Relaxed crystal structures

NiO(OH) (R-3m), relaxed in r2SCAN:
{"group": "R-3m", "cell": {"a": 2.914, "c": 27.371}, "sites": [["Ni", "3a", 0, 0, 0], ["Ni", "3b", 0, 0, 0.5], ["O", "6c", 0, 0, 0.2962], ["H", "6c", 0, 0, 0.2597], ["O", "6c", 0, 0, 0.2004]]}

Ni3I2O12 (P2), relaxed in r2SCAN:
{"group": "P2", "cell": {"a": 4.889, "b": 8.471, "c": 4.547, "beta": 89.54}, "sites": [["Ni", "1a", 0, 0, 0], ["Ni", "1b", 0, 0.3332, 0.5], ["Ni", "1d", 0.5, 0.8359, 0.5], ["I", "1d", 0.5, 0.1708, 0.5], ["I", "1b", 0, 0.6642, 0.5], ["O", "2e", 0.3551, 0.0004, 0.2728], ["O", "2e", 0.8246, 0.1759, 0.2643], ["O", "2e", 0.8196, 0.8241, 0.2661], ["O", "2e", 0.8714, 0.4961, 0.271], ["O", "2e", 0.3223, 0.6887, 0.2793], ["O", "2e", 0.3155, 0.3187, 0.2766]]}
